Relaxed point defects in Bi2Te3 (C2/m)

Each is one defect in a periodic cell, named by the atoms that it adds and removes. Nearby atoms may have rearranged, and its site needn't be the most stable one. Unless it was free, the lattice is the bulk crystal's, which may come from another functional.

One interstitial Ca atom (Bi20CaTe30, charge +2), relaxed in r2SCAN+rVV10:
51
Lattice="-0.7337 0 10.1988 7.867 -10.8057 -0.0451 7.867 10.8057 -0.0451" pbc="T T T"
Te 6.703 8.647 1.282
Te 6.662 -8.615 1.379
Te 10.498 -6.434 1.361
Te 2.634 -0.012 1.433
Te 10.5 2.117 1.357
Te 6.661 4.293 1.374
Te 10.5 6.498 1.385
Te 10.53 -2.159 1.594
Te 6.606 -4.273 1.724
Te 6.607 -0.045 1.722
Bi 0.12 -0.017 2.928
Bi 7.985 6.496 2.878
Bi 8.046 -6.563 2.973
Bi 3.973 2.186 3.033
Bi 8.048 2.24 2.968
Bi 11.842 4.301 2.986
Bi 12.033 -4.418 3.057
Bi 12.038 0.101 3.051
Bi 3.939 -2.163 3.197
Bi 8.124 -2.161 3.395
Te 9.831 -4.389 4.945
Te 9.835 0.07 4.94
Te 9.663 4.288 4.949
Te 13.301 -2.16 5.045
Te 1.797 2.196 4.997
Te 1.702 -2.161 5.061
Te 13.212 2.201 5.108
Te 5.17 -4.39 5.166
Te 5.174 0.066 5.164
Te 5.346 4.283 5.153
Bi 6.877 -2.164 6.711
Bi 11.064 -2.161 6.91
Bi 6.953 -6.561 7.142
Bi 2.969 -4.423 7.055
Bi 2.972 0.093 7.053
Bi 6.956 2.24 7.139
Bi 11.031 2.184 7.07
Bi 3.167 4.296 7.116
Bi 14.884 -0.01 7.177
Bi 7.015 6.5 7.219
Te 8.399 -4.279 8.387
Te 8.399 -0.048 8.382
Te 4.477 -2.164 8.518
Te 8.345 -8.617 8.731
Te 12.372 -0.013 8.678
Te 8.348 4.295 8.725
Te 4.504 6.495 8.721
Te 4.501 -6.438 8.754
Te 4.505 2.11 8.751
Te 8.298 8.645 8.823
Ca 7.137 -2.162 10.152

One interstitial Ca atom (Bi20CaTe30), relaxed in r2SCAN+rVV10:
51
Lattice="-0.7337 0 10.1988 7.867 -10.8057 -0.0451 7.867 10.8057 -0.0451" pbc="T T T"
Ca 7.885 -2.163 -0.027
Te 10.778 -2.156 1.177
Te 10.526 -6.438 1.332
Te 10.526 2.133 1.334
Te 6.703 -8.607 1.399
Te 6.702 4.283 1.4
Te 10.508 6.475 1.413
Te 6.792 8.647 1.436
Te 2.649 0.019 1.452
Te 6.576 -4.252 1.83
Te 6.578 -0.068 1.826
Bi 12.048 -4.261 2.832
Bi 12.05 -0.041 2.822
Bi 8.089 -6.541 2.986
Bi 0.193 0.009 3.015
Bi 8.09 2.213 2.99
Bi 11.873 4.286 3.02
Bi 8.049 6.467 2.971
Bi 4.009 2.219 3.056
Bi 3.956 -2.153 3.201
Bi 8.122 -2.163 3.594
Te 9.918 -4.338 4.83
Te 9.923 0.014 4.824
Te 1.813 2.196 5.012
Te 9.674 4.289 4.972
Te 1.694 -2.158 5.053
Te 13.299 -2.162 5.06
Te 13.2 2.191 5.081
Te 5.326 4.291 5.137
Te 5.073 -4.342 5.275
Te 5.079 0.023 5.272
Bi 6.858 -2.16 6.511
Bi 11.041 -2.168 6.919
Bi 11 2.187 7.023
Bi 6.926 -6.548 7.117
Bi 14.827 0.013 7.096
Bi 6.931 2.231 7.124
Bi 3.13 4.275 7.082
Bi 6.951 6.48 7.143
Bi 2.962 -4.288 7.292
Bi 2.965 -0.059 7.283
Te 8.407 -4.248 8.273
Te 8.41 -0.079 8.273
Te 12.361 0.009 8.648
Te 8.294 -8.613 8.72
Te 8.295 4.296 8.723
Te 4.488 6.468 8.698
Te 8.219 8.645 8.681
Te 4.481 -6.468 8.762
Te 4.483 2.128 8.763
Te 4.258 -2.171 8.915

One interstitial Ca atom (Bi20CaTe30, charge +1, atomic moments summing to 0.6 μB), relaxed in r2SCAN+rVV10:
51
Lattice="-0.7337 0 10.1988 7.867 -10.8057 -0.0451 7.867 10.8057 -0.0451" pbc="T T T"
Ca 7.869 -2.16 -0.044
Te 10.528 -6.447 1.327
Te 10.729 -2.154 1.314
Te 10.526 2.138 1.325
Te 6.908 8.646 1.263
Te 6.703 -8.61 1.395
Te 6.702 4.281 1.394
Te 10.537 6.492 1.423
Te 2.674 -0.002 1.465
Te 6.592 -4.256 1.794
Te 6.591 -0.062 1.79
Bi 12.049 -4.319 2.885
Bi 12.055 0.019 2.877
Bi 8.059 6.437 2.943
Bi 8.085 -6.544 2.972
Bi 0.2 0.036 2.991
Bi 8.087 2.214 2.976
Bi 11.877 4.29 3.017
Bi 4.01 2.211 3.057
Bi 3.964 -2.155 3.258
Bi 8.102 -2.162 3.559
Te 9.896 -4.358 4.837
Te 9.901 0.037 4.832
Te 9.66 4.295 4.945
Te 13.324 -2.161 5.005
Te 1.795 2.19 4.987
Te 1.676 -2.159 5.102
Te 13.213 2.186 5.111
Te 5.343 4.297 5.162
Te 5.105 -4.36 5.269
Te 5.106 0.038 5.269
Bi 6.897 -2.159 6.547
Bi 11.038 -2.168 6.852
Bi 10.997 2.188 7.036
Bi 6.924 -6.544 7.129
Bi 14.813 0.042 7.125
Bi 6.925 2.229 7.138
Bi 3.131 4.276 7.091
Bi 2.954 -4.35 7.225
Bi 2.956 -0.001 7.222
Bi 6.942 6.452 7.169
Te 8.409 -4.259 8.315
Te 8.41 -0.066 8.312
Te 12.331 -0.007 8.639
Te 8.298 -8.609 8.72
Te 8.3 4.295 8.722
Te 4.461 6.486 8.687
Te 4.48 -6.464 8.774
Te 4.278 -2.171 8.784
Te 4.478 2.127 8.778
Te 8.098 8.647 8.854
